Relaxed structures: Fm-3m Pd(100) on P-6m2 TaN(10-10)

9 cells of Pd(100) on 8 of TaN(10-10), with [01-1] along [1-213]; the film is strained by +0.3% and −1.4% in the plane and +1.1% along its normal. The learned potential PET-MAD placed the film on the substrate, for up to three pairs of terminations. DFT then relaxed up to 6 Å on each side of the interface, with the rest of the substrate held and the rest of the film rigid, and the same atoms of each slab alone.

The interface (N40Pd54Ta40), relaxed in r2SCAN+rVV10:
134
Lattice="5.7615 5.861 0 -5.7615 5.861 0 0 0 35.84" pbc="T T F"
Ta 0.001 0.002 6.63
Ta -2.88 2.932 6.63
Ta 0.001 2.932 6.63
Ta 2.881 2.932 6.63
Ta -2.88 5.863 6.63
Ta 0.001 5.863 6.63
Ta 2.881 5.863 6.63
Ta 0.001 8.793 6.63
N -1.442 1.467 7.465
N 1.439 1.467 7.465
N -4.322 4.397 7.465
N -1.442 4.397 7.465
N 1.439 4.397 7.465
N 4.32 4.397 7.465
N -1.442 7.328 7.465
N 1.439 7.328 7.465
Ta 0.002 1.466 9.148
Ta -2.879 4.396 9.148
Ta 0.002 4.396 9.148
Ta 2.883 4.396 9.148
Ta -2.879 7.326 9.148
Ta 0.002 7.326 9.148
Ta 2.883 7.326 9.148
Ta 0.002 10.257 9.148
N -1.443 2.929 9.999
N 1.438 2.929 9.999
N -4.324 5.86 9.999
N -1.443 5.86 9.999
N 1.438 5.86 9.999
N 4.319 5.86 9.999
N -1.443 8.79 9.999
N 1.438 8.79 9.999
Ta 0 0 11.682
Ta -2.881 2.93 11.682
Ta 0 2.93 11.682
Ta 2.881 2.93 11.682
Ta -2.881 5.861 11.682
Ta 0 5.861 11.682
Ta 2.881 5.861 11.682
Ta 0 8.791 11.682
N -1.44 1.465 12.528
N 1.44 1.465 12.528
N -4.321 4.396 12.528
N -1.44 4.396 12.528
N 1.44 4.396 12.528
N 4.321 4.396 12.528
N -1.44 7.326 12.528
N 1.44 7.326 12.528
Ta -0.001 1.467 14.226
Ta -2.882 4.396 14.215
Ta 0 4.396 14.228
Ta 2.88 4.396 14.241
Ta -2.881 7.333 14.226
Ta -0.001 7.324 14.226
Ta 2.88 7.319 14.226
Ta -0.002 10.257 14.223
N -1.441 2.928 15.06
N 1.44 2.929 15.078
N -4.323 5.866 15.051
N -1.441 5.863 15.06
N 1.44 5.862 15.078
N 4.319 5.863 15.076
N -1.442 8.79 15.076
N 1.438 8.786 15.051
Ta -0.01 2.932 16.799
Ta -5.756 5.857 16.788
Ta -2.887 5.856 16.767
Ta -0.01 5.859 16.799
Ta 2.882 5.87 16.835
Ta -2.88 8.782 16.835
Ta 0.006 8.795 16.788
Ta 2.874 8.795 16.767
N -4.305 4.395 17.345
N -1.434 1.491 17.441
N -1.485 4.395 17.391
N 1.424 4.395 17.427
N -4.328 7.299 17.43
N -1.434 7.3 17.441
N 1.433 7.353 17.43
N -1.419 10.256 17.427
Pd -2.712 4.394 19.3
Pd -0.937 2.285 19.392
Pd 0.944 4.394 19.411
Pd -4.618 6.45 19.364
Pd -0.936 6.502 19.392
Pd 1.143 8.199 19.364
Pd -0.814 10.255 19.392
Pd 2.95 6.196 19.541
Pd -2.811 8.453 19.541
Pd -0.916 4.394 21.338
Pd 1.127 10.255 21.267
Pd 0.987 2.458 21.428
Pd 0.987 6.329 21.428
Pd 4.939 6.294 21.433
Pd -2.789 6.372 21.432
Pd 2.972 8.276 21.432
Pd -0.822 8.354 21.433
Pd 2.95 4.394 21.509
Pd -0.887 2.432 23.391
Pd -2.795 4.394 23.374
Pd 1 4.394 23.395
Pd -4.703 6.34 23.384
Pd 2.961 6.34 23.396
Pd -0.887 6.356 23.391
Pd -2.801 8.308 23.396
Pd 1.059 8.309 23.384
Pd -0.836 10.255 23.393
Pd 1.044 2.44 25.345
Pd -0.877 4.394 25.345
Pd 2.964 4.394 25.345
Pd -2.798 6.347 25.345
Pd 1.043 6.347 25.345
Pd 4.884 6.347 25.345
Pd -0.877 8.301 25.345
Pd 2.964 8.301 25.345
Pd 1.043 10.255 25.345
Pd -0.877 2.438 27.296
Pd -2.798 4.392 27.296
Pd 1.043 4.392 27.296
Pd -4.718 6.346 27.296
Pd -0.877 6.346 27.296
Pd 2.964 6.346 27.296
Pd -2.798 8.299 27.296
Pd 1.043 8.3 27.296
Pd -0.877 10.253 27.296
Pd 1.043 2.438 29.235
Pd -0.878 4.391 29.235
Pd 2.963 4.391 29.235
Pd -2.798 6.345 29.235
Pd 1.043 6.345 29.235
Pd 4.884 6.345 29.235
Pd -0.878 8.299 29.235
Pd 2.963 8.299 29.235
Pd 1.043 10.252 29.235

The strained slab of Fm-3m Pd(100) alone (Pd54), relaxed in r2SCAN+rVV10:
54
Lattice="5.7615 5.861 0 -5.7615 5.861 0 0 0 23.04" pbc="T T F"
Pd -0.886 2.435 6.656
Pd -2.806 4.389 6.655
Pd 1.03 4.39 6.656
Pd -4.726 6.343 6.659
Pd -0.889 6.347 6.656
Pd 2.949 6.345 6.656
Pd -2.81 8.298 6.655
Pd 1.031 8.3 6.657
Pd -0.889 10.254 6.656
Pd 1.033 2.437 8.596
Pd -0.888 4.389 8.595
Pd 2.951 4.392 8.594
Pd -2.807 6.342 8.595
Pd 1.03 6.345 8.595
Pd 4.871 6.345 8.594
Pd -0.89 8.3 8.595
Pd 2.951 8.299 8.594
Pd 1.031 10.253 8.596
Pd -0.89 2.436 10.546
Pd -2.811 4.39 10.547
Pd 1.03 4.391 10.546
Pd -4.73 6.347 10.545
Pd -0.89 6.345 10.547
Pd 2.95 6.345 10.546
Pd -2.811 8.299 10.546
Pd 1.03 8.299 10.546
Pd -0.891 10.253 10.547
Pd 1.031 2.438 12.495
Pd -0.89 4.392 12.495
Pd 2.951 4.392 12.495
Pd -2.81 6.346 12.495
Pd 1.031 6.346 12.495
Pd 4.872 6.346 12.495
Pd -0.89 8.299 12.495
Pd 2.951 8.299 12.495
Pd 1.031 10.253 12.495
Pd -0.89 2.437 14.446
Pd -2.811 4.39 14.446
Pd 1.03 4.39 14.446
Pd -4.731 6.344 14.446
Pd -0.89 6.344 14.446
Pd 2.951 6.344 14.446
Pd -2.811 8.298 14.446
Pd 1.03 8.298 14.446
Pd -0.89 10.251 14.446
Pd 1.03 2.436 16.385
Pd -0.891 4.39 16.385
Pd 2.95 4.39 16.385
Pd -2.811 6.343 16.385
Pd 1.03 6.343 16.385
Pd 4.871 6.343 16.385
Pd -0.891 8.297 16.385
Pd 2.95 8.297 16.385
Pd 1.03 10.251 16.385
